Relaxed crystal structures

BaAl4S7 (Pmn21), relaxed in r2SCANh:
{"group": "Pmn2_1", "cell": {"a": 14.901, "b": 6.248, "c": 5.916}, "sites": [["Ba", "2a", 0, 0.1562, 0], ["Al", "4b", 0.1194, 0.6709, 0.4009], ["Al", "4b", 0.2479, 0.1849, 0.4177], ["S", "2a", 0, 0.8555, 0.5151], ["S", "4b", 0.1169, 0.3283, 0.5057], ["S", "4b", 0.1194, 0.6941, 0.0232], ["S", "4b", 0.2511, 0.1671, 0.0284]]}

BaAl4Se7 (Pc), relaxed in r2SCANh:
{"group": "Pc", "cell": {"a": 7.677, "b": 6.564, "c": 14.875, "beta": 121.26}, "sites": [["Ba", "2a", 0.02, 0.3664, 0], ["Al", "2a", 0.5413, 0.0207, 0.0425], ["Al", "2a", 0.3346, 0.6272, 0.3227], ["Al", "2a", 0.5825, 0.1458, 0.3181], ["Al", "2a", 0.0708, 0.1533, 0.3032], ["Se", "2a", 0.4693, 0.3705, 0.0055], ["Se", "2a", 0.2215, 0.8619, -0.0127], ["Se", "2a", 0.7829, 0.9086, -0.0001], ["Se", "2a", 0.26, -0.0313, 0.2402], ["Se", "2a", 0.7476, -0.0251, 0.2359], ["Se", "2a", 0.5567, 0.4919, 0.2719], ["Se", "2a", 0.0062, 0.4787, 0.2264]]}

BaAl2GeS6 (P1), relaxed in r2SCANh:
{"group": "P1", "cell": {"a": 6.264, "b": 6.228, "c": 6.376, "alpha": 102.29, "beta": 99.5, "gamma": 99.3}, "sites": [["Ba", "1a", 0, 0, 0], ["Al", "1a", 0.3858, 0.533, 0.8262], ["Al", "1a", 0.5228, 0.7956, 0.4117], ["Ge", "1a", 0.8091, 0.3804, 0.5524], ["S", "1a", 0.1221, 0.254, 0.586], ["S", "1a", 0.2608, 0.571, 0.1375], ["S", "1a", 0.585, 0.1119, 0.2857], ["S", "1a", 0.434, 0.8619, 0.7404], ["S", "1a", 0.7179, 0.4312, 0.8768], ["S", "1a", 0.8586, 0.7031, 0.4599]]}

BaAl4S7 (Cm), relaxed in r2SCANh:
{"group": "Cm", "cell": {"a": 12.537, "b": 7.302, "c": 6.231, "beta": 106.16}, "sites": [["Ba", "2a", 0, 0, 0], ["Al", "2a", 0.4607, 0, 0.6278], ["Al", "2a", 0.6918, 0, 0.0989], ["Al", "4b", 0.1968, 0.2507, 0.6357], ["S", "2a", 0.5082, 0, 0.0015], ["S", "4b", 0.2688, 0.2508, 0.0015], ["S", "4b", 0.0135, 0.2311, 0.5157], ["S", "2a", 0.2655, 0, 0.4938], ["S", "2a", 0.7618, 0, 0.4876]]}

BaAl4S7 (Fmm2), relaxed in r2SCANh:
{"group": "Fmm2", "cell": {"a": 7.428, "b": 14.76, "c": 9.981}, "sites": [["Ba", "4a", 0, 0, 0], ["Al", "8b", 0.25, 0.25, 0.1578], ["Al", "8c", 0, 0.3797, 0.8881], ["S", "4a", 0, 0, 0.5206], ["S", "8c", 0, 0.2493, 0.0201], ["S", "16e", 0.246, 0.1182, 0.2623]]}

BaAl4S7 (Cmm2), relaxed in r2SCANh:
{"group": "Cmm2", "cell": {"a": 7.299, "b": 14.852, "c": 4.969}, "sites": [["Ba", "2a", 0, 0, 0], ["Al", "4c", 0.25, 0.25, 0.2829], ["Al", "4e", 0, 0.3822, 0.7286], ["S", "2b", 0, 0.5, 0], ["S", "4e", 0, 0.2515, 0.0047], ["S", "8f", 0.2347, 0.1213, 0.5064]]}

BaAl4S7 (Fmm2), relaxed in r2SCANh:
{"group": "Fmm2", "cell": {"a": 7.369, "b": 14.805, "c": 19.959}, "sites": [["Ba", "4a", 0, 0, -0.003], ["Ba", "4a", 0, 0, 0.2603], ["Al", "8b", 0.25, 0.25, 0.0844], ["Al", "8b", 0.25, 0.25, 0.3306], ["Al", "8c", 0, 0.3783, 0.9489], ["Al", "8c", 0, 0.3827, 0.1935], ["S", "4a", 0, 0, 0.5137], ["S", "4a", 0, 0, 0.7619], ["S", "8c", 0, 0.2472, 0.0145], ["S", "8c", 0, 0.2526, 0.2623], ["S", "16e", 0.2372, 0.1203, 0.1382], ["S", "16e", 0.2457, 0.1193, 0.3848]]}
